Relaxed surfaces of TaNb2N5 (Cmcm)

Miller indices refer to the conventional cell with roughly a = 3.9 Å, b = 10.3 Å, c = 10.3 Å. A slab's termination, or an adsorbate's site, needn't be the most stable one. Unless it was free, the lattice is the bulk crystal's, which may come from another functional.

A (110) slab (30 N, 12 Nb and 6 Ta atoms), relaxed in r2SCAN:
48
Lattice="5.4998 0 0 0 10.3146 0 0 0 24.3671" pbc="T T F"
N 1.396 5.943 7.433
N 1.396 9.529 7.433
N 2.059 2.579 7.782
Ta 2.215 7.736 7.987
Nb 2.741 0.646 8.187
Nb 2.741 4.511 8.187
N 3.807 6.43 8.333
N 3.807 9.042 8.333
N 4.699 1.215 8.647
N 4.699 3.942 8.647
Nb 5.446 5.759 8.899
Nb 5.446 9.713 8.899
Ta 0.568 2.579 9.214
N 1.11 7.736 9.502
N 1.738 0.739 9.735
N 1.738 4.418 9.735
N 5.324 5.947 11.033
N 5.324 9.525 11.033
N 0.494 2.579 11.276
Ta 0.863 7.736 11.52
Nb 1.491 0.605 11.788
Nb 1.491 4.552 11.788
N 2.319 6.384 12.071
N 2.319 9.088 12.071
N 3.246 1.227 12.296
N 3.246 3.931 12.296
Nb 4.074 5.762 12.579
Nb 4.074 9.71 12.579
Ta 4.702 2.579 12.847
N 5.071 7.736 13.091
N 0.241 0.79 13.334
N 0.241 4.368 13.334
N 3.827 5.897 14.633
N 3.827 9.575 14.633
N 4.455 2.579 14.865
Ta 4.997 7.736 15.154
Nb 0.119 0.602 15.468
Nb 0.119 4.555 15.468
N 0.866 6.372 15.72
N 0.866 9.1 15.72
N 1.758 1.272 16.034
N 1.758 3.885 16.034
Nb 2.824 5.803 16.18
Nb 2.824 9.669 16.18
Ta 3.35 2.579 16.38
N 3.506 7.736 16.586
N 4.169 0.785 16.934
N 4.169 4.372 16.934

A (023) slab (40 N, 16 Nb and 8 Ta atoms), relaxed in r2SCAN:
64
Lattice="3.8658 0 0 1.9329 18.574 0 0 0 26.0506" pbc="T T F"
N 3.866 3.073 7.49
N 1.933 9.035 7.95
N 3.867 6.503 8.061
N 1.931 0.636 8.285
N 1.932 12.914 8.288
Ta 1.934 7.139 8.411
Nb 3.863 1.456 8.506
Nb 1.933 10.731 8.748
Nb 3.868 4.414 8.798
Nb 3.865 13.41 8.882
N 3.866 11.176 9.113
N 1.934 4.945 9.24
N 3.864 15.39 9.232
Ta 3.864 17.421 9.335
N 1.93 17.865 9.622
N 3.866 2.586 10.043
N 1.933 7.43 10.335
N 1.933 10.62 10.827
N 3.865 13.225 10.834
N 3.868 5.042 11.194
Nb 1.935 5.562 11.237
Ta 3.866 11.142 11.221
N 3.863 17.307 11.328
Nb 3.864 15.057 11.459
Nb 1.928 17.779 11.762
Nb 1.933 8.529 11.907
N 1.931 15.48 11.887
Ta 3.868 3.11 11.978
N 3.866 9.205 12.034
N 3.868 1.049 12.263
N 1.935 3.638 12.426
N 1.934 6.82 12.886
N 3.865 11.698 13.165
N 3.864 14.88 13.625
N 1.931 17.469 13.788
N 1.933 9.313 14.017
Nb 3.866 9.989 14.143
Ta 1.931 15.408 14.073
N 3.868 3.038 14.164
Nb 3.871 0.739 14.288
Nb 1.935 3.461 14.592
N 1.936 1.211 14.722
Ta 1.933 7.376 14.83
Nb 3.863 12.956 14.814
N 1.931 13.476 14.857
N 1.934 5.293 15.217
N 3.866 7.898 15.223
N 3.866 11.088 15.715
N 1.932 15.932 16.007
N 3.868 0.653 16.428
Ta 1.935 1.097 16.716
N 1.934 3.128 16.818
N 3.864 13.573 16.811
N 1.933 7.342 16.938
Nb 1.933 5.108 17.169
Nb 3.866 7.787 17.303
Nb 1.931 14.104 17.252
Nb 1.936 17.062 17.544
Ta 3.865 11.379 17.64
N 3.866 5.604 17.762
N 3.868 17.882 17.765
N 1.932 12.015 17.99
N 3.866 9.483 18.101
N 1.933 15.445 18.56

A (100) slab (60 N, 24 Nb and 12 Ta atoms), relaxed in r2SCAN:
96
Lattice="10.2978 0 0 0 10.3146 0 0 0 24.5644" pbc="T T F"
N 3.07 0.853 7.419
N 0.432 1.222 7.36
N 0.432 3.935 7.36
N 3.07 4.304 7.419
N 7.228 6.01 7.419
N 9.866 6.379 7.36
N 9.866 9.093 7.36
N 7.228 9.461 7.419
N 8.026 2.579 7.451
N 2.272 7.736 7.451
Nb 8.899 0.641 7.577
Ta 2.002 2.579 7.624
Nb 8.899 4.516 7.577
Nb 1.399 5.799 7.577
Ta 8.296 7.736 7.624
Nb 1.399 9.673 7.577
Nb 3.782 0.629 9.234
Nb 3.782 4.528 9.234
Nb 6.516 5.787 9.234
Nb 6.516 9.685 9.234
N 5.661 1.213 9.253
Ta 7.2 2.579 9.274
N 5.661 3.944 9.253
N 4.636 6.37 9.253
Ta 3.097 7.736 9.274
N 4.636 9.102 9.253
N 8.378 0.732 9.397
N 2.552 2.579 9.43
N 8.378 4.425 9.397
N 1.92 5.89 9.397
N 7.746 7.736 9.43
N 1.92 9.582 9.397
N 3.171 0.802 11.291
N 7.845 2.579 11.258
N 3.171 4.356 11.291
N 7.126 5.959 11.291
N 2.453 7.736 11.258
N 7.126 9.513 11.291
Nb 8.945 0.609 11.397
N 0.471 1.228 11.399
Ta 2.029 2.579 11.415
N 0.471 3.929 11.399
Nb 8.945 4.549 11.397
Nb 1.353 5.766 11.397
N 9.827 6.385 11.399
Ta 8.268 7.736 11.415
N 9.827 9.087 11.399
Nb 1.353 9.706 11.397
Ta 7.178 2.579 13.15
Ta 3.12 7.736 13.15
Nb 3.796 0.609 13.167
N 5.619 1.228 13.165
N 5.619 3.929 13.165
Nb 3.796 4.549 13.167
Nb 6.502 5.766 13.167
N 4.678 6.385 13.165
N 4.678 9.087 13.165
Nb 6.502 9.706 13.167
N 8.32 0.802 13.274
N 2.696 2.579 13.307
N 8.32 4.356 13.274
N 1.978 5.959 13.274
N 7.602 7.736 13.307
N 1.978 9.513 13.274
N 7.701 2.579 15.135
N 2.597 7.736 15.135
N 3.229 0.732 15.168
N 3.229 4.425 15.168
N 7.069 5.89 15.168
N 7.069 9.582 15.168
Nb 8.931 0.629 15.331
N 0.513 1.213 15.311
Ta 2.052 2.579 15.29
N 0.513 3.944 15.311
Nb 8.931 4.528 15.331
Nb 1.367 5.787 15.331
N 9.785 6.37 15.311
Ta 8.246 7.736 15.29
N 9.785 9.102 15.311
Nb 1.367 9.685 15.331
Ta 7.151 2.579 16.94
Ta 3.147 7.736 16.94
Nb 3.75 0.641 16.988
Nb 3.75 4.516 16.988
Nb 6.548 5.799 16.988
Nb 6.548 9.673 16.988
N 8.219 0.853 17.146
N 2.877 2.579 17.113
N 8.219 4.304 17.146
N 2.079 6.01 17.146
N 7.421 7.736 17.113
N 2.079 9.461 17.146
N 5.581 1.222 17.204
N 5.581 3.935 17.204
N 4.717 6.379 17.204
N 4.717 9.093 17.204

A (001) slab (20 N, 8 Nb and 4 Ta atoms), relaxed in r2SCAN:
32
Lattice="3.8658 0 0 0 10.2978 0 0 0 25.2146" pbc="T T F"
N 1.933 7.911 7.293
Ta 0 8.278 7.719
N 1.933 4.703 8.753
N 0 9.835 8.814
N 0 7.099 9.206
N 1.933 1.886 9.274
Nb 1.933 6.429 9.397
Nb 0 1.375 9.581
Nb 1.933 3.712 10.375
N 0 3.142 10.808
N 1.933 8.326 10.781
Nb 0 8.921 10.761
N 1.933 5.615 11.206
N 0 0.457 11.31
Ta 1.933 7.178 12.498
N 0 7.809 12.544
Ta 0 2.029 12.717
N 1.933 2.66 12.671
N 1.933 5.606 13.904
N 0 0.466 14.008
N 0 3.177 14.434
N 1.933 8.291 14.407
Nb 1.933 3.772 14.454
Nb 0 8.861 14.839
Nb 1.933 6.524 15.634
Nb 0 1.28 15.818
N 0 7.035 15.941
N 1.933 1.95 16.008
N 1.933 4.686 16.401
N 0 9.852 16.462
Ta 1.933 3.129 17.496
N 0 2.762 17.922
